Relaxed crystal structures

GdPt2HgIn6 (I4/mmm), relaxed in r2SCAN:
{"group": "I4/mmm", "cell": {"a": 4.605, "c": 21.519}, "sites": [["Gd", "2a", 0, 0, 0], ["Pt", "4e", 0, 0, 0.1737], ["Hg", "2b", 0, 0, 0.5], ["In", "4d", 0, 0.5, 0.25], ["In", "8g", 0, 0.5, 0.1049]]}

GdAu4In3 (Im-3m), relaxed in PBE:
{"group": "Im-3m", "cell": {"a": 7.065}, "sites": [["Gd", "2a", 0, 0, 0], ["In", "6b", 0, 0.5, 0.5], ["Au", "8c", 0.25, 0.25, 0.25]]}

GdAu4In (F-43m), relaxed in PBE:
{"group": "F-43m", "cell": {"a": 7.955}, "sites": [["Gd", "4a", 0, 0, 0], ["In", "4c", 0.25, 0.25, 0.25], ["Au", "16e", 0.6249, 0.6249, 0.6249]]}

PtAu5In2 (Pmm2), relaxed in r2SCAN:
{"group": "Pmm2", "cell": {"a": 5.811, "b": 4.718, "c": 5.244}, "sites": [["In", "1a", 0, 0, 0.66], ["In", "1d", 0.5, 0.5, 0.3521], ["Pt", "1b", 0, 0.5, 0.3664], ["Au", "1c", 0.5, 0, 0.6774], ["Au", "2e", 0.2492, 0, 0.1736], ["Au", "2f", 0.2465, 0.5, 0.8581]]}

PtAu7In2 (Cmmm), no spin, relaxed in r2SCAN:
{"group": "Cmmm", "cell": {"a": 4.268, "b": 20.439, "c": 4.095}, "sites": [["Pt", "2a", 0, 0, 0], ["Au", "2c", 0.5, 0, 0.5], ["In", "4j", 0, 0.0984, 0.5], ["Au", "4i", 0, 0.4017, 0], ["Au", "4i", 0, 0.2001, 0], ["Au", "4j", 0, 0.3012, 0.5]]}

PtAu7In2 (Amm2), no spin, relaxed in r2SCAN:
{"group": "Amm2", "cell": {"a": 3.982, "b": 4.253, "c": 21.122}, "sites": [["Pt", "2a", 0, 0, 0], ["In", "2b", 0.5, 0, 0.0962], ["In", "2a", 0, 0, 0.4074], ["Au", "2a", 0, 0, 0.199], ["Au", "2a", 0, 0, 0.6051], ["Au", "2a", 0, 0, 0.8009], ["Au", "2b", 0.5, 0, 0.304], ["Au", "2b", 0.5, 0, 0.504], ["Au", "2b", 0.5, 0, 0.7047], ["Au", "2b", 0.5, 0, 0.8995]]}

PtAu8In (Cmmm), relaxed in r2SCAN:
{"group": "Cmmm", "cell": {"a": 4.045, "b": 20.989, "c": 4.13}, "sites": [["Pt", "2a", 0, 0, 0], ["In", "2c", 0.5, 0, 0.5], ["Au", "4j", 0, 0.0989, 0.5], ["Au", "4i", 0, 0.3998, 0], ["Au", "4i", 0, 0.1986, 0], ["Au", "4j", 0, 0.2986, 0.5]]}

PtAu7In2 (C2/m), no spin, relaxed in r2SCAN:
{"group": "C2/m", "cell": {"a": 9.774, "b": 4.062, "c": 9.038, "beta": 87.79}, "sites": [["Pt", "2a", 0, 0, 0], ["In", "4i", 0.4069, 0, 0.1916], ["Au", "4i", 0.2918, 0, 0.8967], ["Au", "4i", 0.104, 0, 0.2972], ["Au", "4i", 0.1911, 0, 0.596], ["Au", "2d", 0, 0.5, 0.5]]}

PtAu7In2 (Cmmm), relaxed in r2SCAN:
{"group": "Cmmm", "cell": {"a": 4.151, "b": 20.491, "c": 4.195}, "sites": [["Pt", "2a", 0, 0, 0], ["Au", "2c", 0.5, 0, 0.5], ["Au", "4j", 0, 0.0984, 0.5], ["In", "4i", 0, 0.4016, 0], ["Au", "4i", 0, 0.198, 0], ["Au", "4j", 0, 0.2992, 0.5]]}

PtAu7In2 (Amm2), no spin, relaxed in r2SCAN:
{"group": "Amm2", "cell": {"a": 4.038, "b": 4.18, "c": 21.181}, "sites": [["Pt", "2b", 0.5, 0, 0.1], ["In", "2a", 0, 0, 0.3977], ["In", "2a", 0, 0, 0.6033], ["Au", "2a", 0, 0, 0.0032], ["Au", "2a", 0, 0, 0.1988], ["Au", "2a", 0, 0, 0.8037], ["Au", "2b", 0.5, 0, 0.2967], ["Au", "2b", 0.5, 0, 0.5031], ["Au", "2b", 0.5, 0, 0.7005], ["Au", "2b", 0.5, 0, 0.9057]]}

PtAu5In4 (P3m1), relaxed in PBE:
{"group": "P3m1", "cell": {"a": 4.642, "c": 11.516}, "sites": [["Au", "1a", 0, 0, 0], ["Au", "1a", 0, 0, 0.4915], ["Pt", "1b", "1/3", "2/3", 0.0866], ["In", "1b", "1/3", "2/3", 0.3225], ["Au", "1b", "1/3", "2/3", 0.5871], ["In", "1b", "1/3", "2/3", 0.8344], ["In", "1c", "2/3", "1/3", 0.1515], ["Au", "1c", "2/3", "1/3", 0.3976], ["In", "1c", "2/3", "1/3", 0.6567], ["Au", "1c", "2/3", "1/3", 0.8995]]}

PtAu5In4 (P3m1), no spin, relaxed in r2SCAN:
{"group": "P3m1", "cell": {"a": 4.58, "c": 11.431}, "sites": [["Au", "1a", 0, 0, 0], ["Au", "1a", 0, 0, 0.493], ["Pt", "1b", "1/3", "2/3", 0.0879], ["In", "1b", "1/3", "2/3", 0.3232], ["Au", "1b", "1/3", "2/3", 0.5891], ["In", "1b", "1/3", "2/3", 0.8355], ["In", "1c", "2/3", "1/3", 0.1531], ["Au", "1c", "2/3", "1/3", 0.3986], ["In", "1c", "2/3", "1/3", 0.6581], ["Au", "1c", "2/3", "1/3", 0.9]]}

PtAu7In2 (Pm), relaxed in r2SCAN:
{"group": "Pm", "cell": {"a": 5.022, "b": 4.774, "c": 7.845, "beta": 108.36}, "sites": [["Pt", "1a", 0, 0, 0], ["In", "1a", 0.6058, 0, 0.1922], ["Au", "1a", 0.2151, 0, 0.3948], ["Au", "1a", 0.8153, 0, 0.6043], ["Au", "1a", 0.4038, 0, 0.7962], ["Au", "1b", 0.3485, 0.5, 0.0022], ["Au", "1b", 0.9582, 0.5, 0.2057], ["Au", "1b", 0.5618, 0.5, 0.4026], ["Au", "1b", 0.1625, 0.5, 0.6025], ["In", "1b", 0.763, 0.5, 0.8094]]}

PtAu7In2 (Amm2), relaxed in r2SCAN:
{"group": "Amm2", "cell": {"a": 4.038, "b": 4.18, "c": 21.182}, "sites": [["Pt", "2b", 0.5, 0, 0.1], ["In", "2a", 0, 0, 0.3976], ["In", "2a", 0, 0, 0.6033], ["Au", "2a", 0, 0, 0.0032], ["Au", "2a", 0, 0, 0.1987], ["Au", "2a", 0, 0, 0.8037], ["Au", "2b", 0.5, 0, 0.2967], ["Au", "2b", 0.5, 0, 0.5031], ["Au", "2b", 0.5, 0, 0.7005], ["Au", "2b", 0.5, 0, 0.9057]]}
